Relaxed surfaces of GeSAl2 (I-42d)

Miller indices refer to the conventional cell with roughly a = 5.6 Å, c = 11.3 Å. A slab's termination, or an adsorbate's site, needn't be the most stable one. Unless it was free, the lattice is the bulk crystal's, which may come from another functional.

A (110) slab (12 Al, 6 Ge and 6 S atoms), relaxed in r2SCAN:
24
Lattice="6.8917 0 0 -2.4014 6.4598 0 0 0 23.7656" pbc="T T F"
Ge 2.44 3.19 6.475
S 6.817 0.032 7.037
Al 2.348 5.429 7.443
Al 0.412 2.254 7.454
Al 3.274 2.501 8.706
S 5.653 3.252 8.854
Al -1.32 5.674 8.928
Ge 3.323 0.095 9.012
S 2.163 3.302 10.818
Ge 6.81 0.003 10.915
Al -0.097 2.445 10.891
Al 2.095 5.736 10.976
Al 3.296 2.506 12.789
S 3.363 0.072 12.948
Ge 5.61 3.233 12.851
Al -1.298 5.675 12.875
Al -0.119 2.444 14.838
Ge 2.122 3.325 14.754
S 6.854 0.022 14.912
Al 2.073 5.731 15.059
Al 3.548 2.199 16.322
Al -0.789 5.483 16.311
S 5.616 3.261 16.729
Ge 1.24 6.42 17.29

A (102) slab (24 Al, 12 Ge and 12 S atoms), relaxed in r2SCAN:
48
Lattice="5.5629 0 0 0 15.8704 0 0 0 23.8494" pbc="T T F"
Ge 2.945 9.877 6.422
Ge 2.976 5.913 6.488
S 2.746 13.974 7.034
S 2.745 2.023 7.079
Al 1.755 7.939 7.31
Al 1.706 11.771 7.33
Al 1.719 0.033 7.627
Al 1.784 4.142 7.586
Al 4.057 9.849 8.618
Al 3.957 5.978 8.767
S 5.492 7.907 8.939
Ge 5.437 11.847 8.866
Al 4.122 13.87 8.915
Ge 5.384 0.053 9.038
Al 4.088 2.086 9.044
S 5.488 4.013 9.035
S 2.693 9.915 10.812
Ge 2.725 5.993 10.871
Al 1.271 7.942 10.946
Al 1.298 11.871 10.852
S 2.686 13.911 10.909
Al 1.313 0.064 10.99
Ge 2.688 2.062 11.022
Al 1.291 4.05 11.088
Al 4.072 9.938 12.761
Ge 5.47 11.927 12.828
S 5.468 0.078 12.94
Al 4.053 6.046 12.903
Al 4.095 13.925 12.86
Al 4.079 2.117 12.997
S 5.474 4.073 13.037
Ge 5.506 7.995 12.978
S 2.706 9.976 14.815
Al 1.306 11.902 14.805
Ge 2.603 13.935 14.811
Al 1.341 0.119 14.934
S 2.71 6.081 14.911
Ge 2.655 2.141 14.984
Al 1.175 8.01 15.082
Al 1.276 4.139 15.231
Al 4.5 13.955 16.222
Al 4.566 9.846 16.264
Al 4.487 2.218 16.52
Al 4.536 6.05 16.539
S 5.528 0.014 16.816
S 5.526 11.966 16.77
Ge 0.163 4.112 17.428
Ge 0.194 8.075 17.362

A (211) slab (20 Al, 10 Ge and 10 S atoms), relaxed in r2SCAN with the first 14 atoms held:
40
Lattice="6.8917 0 0 0.1562 10.4576 0 0 0 25.758" pbc="T T F"
Al 4.76 9.733 10.905
Ge 5.847 5.246 11.212
Al 3.566 5.991 11.509
Ge 4.647 1.513 11.82
Al 2.366 2.255 12.127
S 3.602 8.238 12.427
Al 1.315 8.989 12.738
S 2.401 4.506 13.034
Al 0.114 5.261 13.335
Ge 1.201 0.773 13.642
Al 5.811 1.519 13.938
Ge 0.156 7.498 14.249
Al 4.767 8.24 14.557
S 5.847 3.766 14.857
Ge 6.934 9.708 6.778
S 6.126 7.444 7.583
Al 4.916 0.517 7.796
S 4.763 2.829 8.127
Al 4 7.48 8.338
Ge 3.375 9.697 8.858
Al 1.064 10.306 9.023
Al 2.884 3.536 9.194
Ge 2.423 5.902 9.299
Al 0.119 6.743 9.624
S 1.147 2.156 9.895
Al 5.816 3.004 10.283
S 7.018 8.914 10.682
Al 3.612 4.523 15.232
S 4.646 0.043 15.406
Al 2.349 0.728 15.796
Ge 3.62 6.772 16.141
Al 1.354 7.518 16.395
Ge 2.286 3.039 16.651
Al 6.871 3.729 17.223
S 1.51 9.688 17.252
Al 5.403 7.603 17.55
Al 6.131 10.244 17.576
S 0.179 6.07 17.898
Al 4.048 2.598 18.192
Ge 6.171 1.964 18.973

A (001) slab (12 Al, 6 Ge and 6 S atoms), relaxed in r2SCAN:
24
Lattice="5.5629 0 0 0 5.5629 0 0 0 30.8964" pbc="T T F"
Ge 0.239 5.382 8.055
S 2.685 2.933 8.622
Al 4.505 1.68 8.692
Al 1.395 1.294 9.769
Al 4.212 4.388 9.768
Ge 5.49 2.738 11.125
S 2.743 5.554 11.293
Al 4.098 1.416 12.633
Al 1.318 4.127 12.583
Ge 2.693 2.778 14.037
S 5.486 5.55 14.024
Al 1.316 1.391 15.448
Al 4.07 4.172 15.448
Ge 2.693 0.003 16.859
S 5.486 2.794 16.872
Al 4.098 1.366 18.263
Al 1.318 4.217 18.313
S 2.743 2.79 19.604
Ge 5.49 0.043 19.772
Al 1.395 1.488 21.128
Al 4.212 3.957 21.129
Al 4.505 1.101 22.204
S 2.685 5.412 22.275
Ge 0.239 2.962 22.841
